Relaxed crystal structures

Zr2Ni6Si (C2/m), relaxed in r2SCAN:
{"group": "C2/m", "cell": {"a": 4.77, "b": 7.962, "c": 6.243, "beta": 104.77}, "sites": [["Zr", "4i", 0.3995, 0, 0.7256], ["Ni", "4e", 0.25, 0.25, 0], ["Ni", "8j", 0.1158, 0.1658, 0.3451], ["Si", "2a", 0, 0, 0]]}

Th2Ni2Hg (P4/mbm), relaxed in r2SCAN:
{"group": "P4/mbm", "cell": {"a": 7.591, "c": 3.69}, "sites": [["Th", "4g", 0.1728, 0.6728, 0], ["Ni", "4h", 0.3776, 0.8776, 0.5], ["Hg", "2b", 0, 0, 0.5]]}

La2Ni3Zn (Fmmm), relaxed in r2SCAN:
{"group": "Fmmm", "cell": {"a": 8.043, "b": 8.304, "c": 14.357}, "sites": [["La", "8f", 0.25, 0.25, 0.25], ["La", "8g", 0.2454, 0, 0], ["Ni", "8i", 0, 0, 0.1648], ["Ni", "16m", 0, 0.2465, 0.0821], ["Zn", "8i", 0, 0, 0.3341]]}

La2Ni3Zn (R-3m), relaxed in r2SCAN:
{"group": "R-3m", "cell": {"a": 5.448, "c": 12.149}, "sites": [["La", "6c", 0, 0, 0.3701], ["Ni", "9d", 0.5, 0, 0.5], ["Zn", "3a", 0, 0, 0]]}

Y2Ni3Zn (R-3m), relaxed in r2SCAN:
{"group": "R-3m", "cell": {"a": 5.222, "c": 12.16}, "sites": [["Y", "6c", 0, 0, 0.3749], ["Ni", "9d", 0.5, 0, 0.5], ["Zn", "3a", 0, 0, 0]]}

La2Ni3Zn (Fmmm), relaxed in revTPSS:
{"group": "Fmmm", "cell": {"a": 7.826, "b": 8.278, "c": 14.335}, "sites": [["La", "8f", 0.25, 0.25, 0.25], ["La", "8g", 0.2458, 0, 0], ["Ni", "8i", 0, 0, 0.1653], ["Ni", "16m", 0, 0.2468, 0.0823], ["Zn", "8i", 0, 0, 0.3341]]}

La2Ni3Zn (R-3m), relaxed in revTPSS:
{"group": "R-3m", "cell": {"a": 5.314, "c": 12.343}, "sites": [["La", "6c", 0, 0, 0.3756], ["Ni", "9d", 0.5, 0, 0.5], ["Zn", "3a", 0, 0, 0]]}
